Relaxed point defects in Cd2ZnTe2Se (Cmc21)

Each is one defect in a periodic cell, named by the atoms that it adds and removes. Nearby atoms may have rearranged, and its site needn't be the most stable one. Unless it was free, the lattice is the bulk crystal's, which may come from another functional.

One interstitial I atom (Cd24ISe12Te24Zn12, net moment 1 μB), relaxed in r2SCAN+rVV10 with the lattice free:
73
Lattice="-13.3151 0.0444 0.0098 -13.3257 0.1383 14.2903 6.6243 11.4849 -7.0701" pbc="T T T"
Se -0.026 10.443 -6.065
Zn -6.61 6.627 -3.743
Cd -2.098 6.381 -3.597
Cd 2.044 6.435 -3.621
Zn -0.025 10.422 -3.601
Cd -4.604 10.167 -3.522
Cd -8.833 10.088 -3.393
Te -8.764 5.364 -2.923
Te -4.561 5.282 -2.79
Se -0.005 5.013 -2.713
Te -2.123 9.08 -2.734
Se -6.668 8.798 -2.564
Te 1.988 9.035 -2.586
Zn -0.029 4.858 -0.251
Zn -6.665 1.148 -0.156
Cd -8.536 5.109 -0.141
Zn -6.666 8.822 -0.093
Cd -2.133 1.277 -0.039
Cd -11.258 1.4 0.011
Cd -4.468 5.258 0.038
Cd -2.083 9.121 0.095
Cd -11.304 8.893 0.352
Te -11.111 6.024 0.535
Te -4.568 2.504 0.737
Te -8.747 2.459 0.779
Te -1.974 6.36 0.768
Te -4.602 10.194 0.831
Se -13.382 2.719 0.918
Se -6.609 6.592 0.933
Te -8.786 10.138 0.857
Se -13.328 10.564 1.055
Cd -11.131 5.311 3.27
Zn -13.461 2.586 3.387
Zn -6.61 6.632 3.397
I -11.964 7.986 3.49
Zn -13.478 10.873 3.518
Cd -8.688 2.43 3.595
Cd -4.567 2.589 3.559
Cd -15.239 6.526 3.601
Cd -8.632 10.408 3.64
Cd -4.626 10.264 3.661
Te -11.252 1.408 4.282
Te -4.481 5.331 4.29
Te -15.504 1.325 4.379
Te -8.592 5.148 4.359
Te -15.429 9.274 4.396
Se -6.596 1.147 4.532
Se -13.426 4.759 4.505
Se -6.701 8.835 4.549
Te -11.145 10.556 4.899
Zn -6.637 1.209 6.995
Zn -13.329 5.005 6.954
Zn -6.653 8.874 7.024
Cd -11.249 1.424 7.102
Cd -17.858 5.332 7.12
Cd -15.437 1.413 7.204
Cd -8.749 5.309 7.184
Cd -15.389 9.202 7.216
Cd -11.229 9.204 7.366
Te -8.77 2.557 7.842
Te -11.259 6.442 7.82
Te -17.89 2.619 7.932
Te -15.368 6.444 7.871
Te -17.896 10.281 7.948
Se -13.315 2.813 8.049
Se -19.941 6.701 8.075
Te -8.683 10.219 8.072
Zn -13.291 2.972 10.5
Cd -22.276 2.812 10.643
Cd -17.939 2.687 10.762
Te -15.356 1.706 11.441
Te -11.318 1.519 11.469
Se -20.196 1.591 11.672
